Relaxed crystal structures

Ca5Pd2Au (I4/mcm), relaxed in r2SCAN:
{"group": "I4/mcm", "cell": {"a": 7.677, "c": 14.454}, "sites": [["Ca", "4c", 0, 0, 0], ["Ca", "16l", 0.1704, 0.6704, 0.1404], ["Au", "4a", 0, 0, 0.25], ["Pd", "8h", 0.374, 0.874, 0]]}

Y3PdAu (R3), relaxed in r2SCAN:
{"group": "R3", "cell": {"a": 8.858, "c": 16.715}, "sites": [["Y", "3a", 0, 0, 0], ["Y", "3a", 0, 0, 0.2007], ["Y", "3a", 0, 0, 0.7943], ["Y", "9b", 0.0978, 0.4162, 0.0758], ["Y", "9b", 0.9087, 0.5834, 0.9247], ["Pd", "9b", 0.315, 0.2597, 0.0963], ["Au", "9b", 0.685, 0.7381, 0.9026]]}

Y3PdAu (Pmc21), relaxed in r2SCAN:
{"group": "Pmc2_1", "cell": {"a": 3.9, "b": 7.494, "c": 8.48}, "sites": [["Y", "2a", 0, 0.7553, 0], ["Y", "2b", 0.5, 0.9111, 0.6768], ["Y", "2b", 0.5, 0.5999, 0.3336], ["Pd", "2a", 0, 0.1163, 0.8723], ["Au", "2a", 0, 0.3859, 0.1305]]}

Y7Pd2Au (Cmc21), relaxed in r2SCAN:
{"group": "Cmc2_1", "cell": {"a": 10.013, "b": 17.273, "c": 6.37}, "sites": [["Y", "4a", 0, 0.3355, 0.035], ["Y", "4a", 0, 0.1266, 0.2206], ["Y", "8b", 0.1911, 0.9387, 0.2112], ["Y", "4a", 0, 0.5418, 0.038], ["Y", "8b", 0.8062, 0.7295, 0.0294], ["Au", "4a", 0, 0.8101, 0.2909], ["Pd", "8b", 0.2151, 0.5956, 0.2931]]}

Y7Pd2Au (Cmc21), relaxed in BEEF-vdW:
{"group": "Cmc2_1", "cell": {"a": 10.059, "b": 17.315, "c": 6.353}, "sites": [["Y", "4a", 0, 0.3356, 0.0477], ["Y", "4a", 0, 0.1252, 0.2338], ["Y", "8b", 0.1915, 0.9391, 0.2248], ["Y", "4a", 0, 0.5416, 0.035], ["Y", "8b", 0.8056, 0.7295, 0.0259], ["Au", "4a", 0, 0.8097, 0.2953], ["Pd", "8b", 0.2145, 0.5963, 0.2977]]}

Y5Pd2Au (I4/mcm), relaxed in r2SCAN:
{"group": "I4/mcm", "cell": {"a": 7.733, "c": 13.32}, "sites": [["Y", "4c", 0, 0, 0], ["Y", "16l", 0.1625, 0.6625, 0.144], ["Au", "4a", 0, 0, 0.25], ["Pd", "8h", 0.3673, 0.8673, 0]]}

Y5Pd2Au (P4/ncc), relaxed in r2SCAN:
{"group": "P4/ncc", "origin": 2, "cell": {"a": 7.722, "c": 13.48}, "sites": [["Y", "4c", 0.25, 0.25, 0.2147], ["Y", "16g", 0.0684, 0.6079, 0.1068], ["Pd", "8f", 0.1158, 0.8842, 0.25], ["Au", "4c", 0.25, 0.25, -0.0039]]}

Er5Pd2Au (P4/ncc), relaxed in r2SCAN:
{"group": "P4/ncc", "origin": 2, "cell": {"a": 7.596, "c": 13.229}, "sites": [["Er", "4c", 0.25, 0.25, 0.2184], ["Er", "16g", 0.0702, 0.6069, 0.1062], ["Pd", "8f", 0.1147, 0.8853, 0.25], ["Au", "4c", 0.25, 0.25, -0.0027]]}

Lu5Pd2Au (P4/ncc), relaxed in r2SCAN:
{"group": "P4/ncc", "origin": 2, "cell": {"a": 7.445, "c": 13.314}, "sites": [["Lu", "4c", 0.25, 0.25, 0.2275], ["Lu", "16g", 0.0746, 0.6022, 0.1043], ["Pd", "8f", 0.1145, 0.8855, 0.25], ["Au", "4c", 0.25, 0.25, 0.0028]]}

Th5Pd2Au (I4/mcm), relaxed in r2SCAN:
{"group": "I4/mcm", "cell": {"a": 7.52, "c": 14.985}, "sites": [["Th", "4c", 0, 0, 0], ["Th", "16l", 0.1597, 0.6597, 0.1542], ["Pd", "8h", 0.3657, 0.8657, 0], ["Au", "4a", 0, 0, 0.25]]}

Er5Pd2Au (Cmcm), relaxed in r2SCAN:
{"group": "Cmcm", "cell": {"a": 14.719, "b": 8.357, "c": 6.124}, "sites": [["Er", "8e", 0.33, 0, 0], ["Er", "4c", 0, 0.2415, 0.25], ["Er", "8g", 0.1223, 0.881, 0.25], ["Au", "4c", 0, 0.6008, 0.25], ["Pd", "8g", 0.3011, 0.7005, 0.25]]}

Er5Pd2Au (Pnma), relaxed in r2SCAN:
{"group": "Pnma", "cell": {"a": 12.082, "b": 8.549, "c": 7.529}, "sites": [["Er", "8d", 0.103, 0.0395, 0.1756], ["Er", "4c", 0.2351, 0.25, 0.834], ["Er", "4c", 0.3171, 0.25, 0.3503], ["Er", "4c", 0.0129, 0.25, 0.5287], ["Pd", "8d", 0.3348, 0.01, 0.0594], ["Au", "4c", 0.5012, 0.25, 0.5897]]}
